Relaxed surfaces of HgTe (P3121)

Miller indices refer to the conventional cell with roughly a = 4.5 Å, c = 10.1 Å. A slab's termination, or an adsorbate's site, needn't be the most stable one. Unless it was free, the lattice is the bulk crystal's, which may come from another functional.

A (10-10) slab (12 Hg and 12 Te atoms), relaxed in r2SCAN+rVV10:
24
Lattice="4.558 0 0 0 10.2835 0 0 0 30.29" pbc="T T F"
Te 1.11 5.322 7.049
Hg 3.064 3.766 8.075
Te 0.048 1.781 9.068
Hg 0.964 6.77 9.292
Hg 2.976 0.106 10.436
Te 3.361 5.146 11.148
Te 1.06 8.626 11.231
Hg 0.747 3.292 11.702
Te 2.395 1.683 13.16
Hg 3.018 6.893 13.204
Hg 0.737 0 14.51
Te 1.042 5.125 14.989
Te 3.321 8.586 15.301
Hg 3.016 3.428 15.78
Te 0.117 1.745 17.13
Hg 0.739 6.818 17.086
Hg 3.026 0.136 18.588
Te 3.339 5.085 19.059
Te 1.082 8.566 19.142
Hg 0.697 3.322 19.854
Hg 3.243 6.941 20.998
Te 2.327 1.647 21.222
Hg 0.785 9.945 22.215
Te 3.389 8.389 23.241

A (11-20) slab (15 Hg and 15 Te atoms), relaxed in r2SCAN+rVV10 with the first 12 atoms held:
30
Lattice="7.8946 0 0 0 10.2835 0 0 0 27.3319" pbc="T T F"
Hg 5.279 0 11.716
Hg 0 3.428 11.688
Hg 2.615 6.856 11.716
Te 2.094 1.714 12.017
Te 5.801 5.142 12.017
Te 3.947 8.57 13.365
Hg 1.332 0 13.995
Hg 3.947 3.428 13.967
Hg 6.563 6.856 13.995
Te 6.041 1.714 14.296
Te 1.853 5.142 14.296
Te 0 8.57 15.644
Te 2.038 1.712 7.375
Te 5.857 5.144 7.375
Hg 0 3.428 7.571
Hg 1.101 0.198 9.395
Hg 3.947 3.428 9.365
Hg 6.794 6.657 9.395
Te 5.944 1.631 9.674
Te 1.95 5.224 9.674
Te 0 8.57 10.97
Hg 2.789 6.957 16.081
Hg 5.105 10.182 16.081
Hg 0 3.428 16.445
Te 2.058 1.727 16.728
Te 5.837 5.129 16.728
Te 3.947 8.57 17.915
Hg 6.834 6.961 18.418
Hg 1.06 10.178 18.418
Te 0 8.57 20.245

A (10-12) slab (15 Hg and 15 Te atoms), relaxed in r2SCAN+rVV10:
30
Lattice="4.558 0 0 0 12.9644 0 0 0 27.6368" pbc="T T F"
Te 3.463 5.538 6.487
Hg 0.761 7.284 7.421
Te 2.404 9.466 7.449
Hg 0.813 11.622 7.8
Te 3.46 0.569 7.936
Hg 4.513 3.683 8.087
Te 1.202 3.003 10.376
Hg 3.115 9.209 10.461
Te 0.213 7.049 10.636
Hg 3.163 0.507 10.654
Hg 3.028 4.974 10.783
Te 1.191 11.041 11.111
Te 3.435 0.681 13.371
Te 2.5 4.709 13.818
Hg 0.828 6.884 13.78
Hg 0.795 11.191 13.818
Hg 0.828 2.534 13.857
Te 3.435 8.737 14.266
Te 1.191 11.342 16.526
Hg 3.028 4.444 16.853
Te 0.213 2.369 17.001
Hg 3.163 8.911 16.983
Hg 3.115 0.209 17.176
Te 1.202 6.415 17.261
Hg 4.513 5.735 19.55
Te 3.46 8.849 19.701
Hg 0.813 10.76 19.837
Hg 0.761 2.134 20.216
Te 2.404 12.916 20.188
Te 3.463 3.88 21.15

A (11-22) slab (15 Hg and 15 Te atoms), relaxed in r2SCAN+rVV10 with the first 12 atoms held:
30
Lattice="7.8946 0 0 0 11.2483 0 0 0 24.5209" pbc="T T F"
Hg 5.279 10.013 10.327
Te 1.853 4.267 10.602
Hg 6.563 5.956 11.022
Te 3.947 7.778 11.14
Te 2.094 0.21 11.297
Hg 0 1.91 11.691
Hg 1.332 9.09 12.411
Te 5.801 3.344 12.686
Hg 2.615 5.033 13.105
Te 0 6.855 13.224
Te 6.041 10.535 13.38
Hg 3.947 0.987 13.774
Te 2.078 2.025 7.124
Hg 7.877 3.464 7.974
Hg 1.186 10.994 8.347
Te 7.794 8.615 8.423
Te 5.867 5.179 8.483
Te 5.974 1.061 9.117
Hg 3.996 2.973 9.354
Hg 1.721 7.022 9.61
Hg 5.202 8.062 14.202
Te 1.732 2.451 14.536
Te 3.931 5.938 15.365
Te 2.096 9.749 15.436
Hg 5.675 3.606 15.46
Hg 7.796 0.128 15.761
Hg 0.933 3.799 16.744
Hg 1.107 7.624 16.678
Te 6.359 1.799 17.355
Te 7.843 5.801 18.181
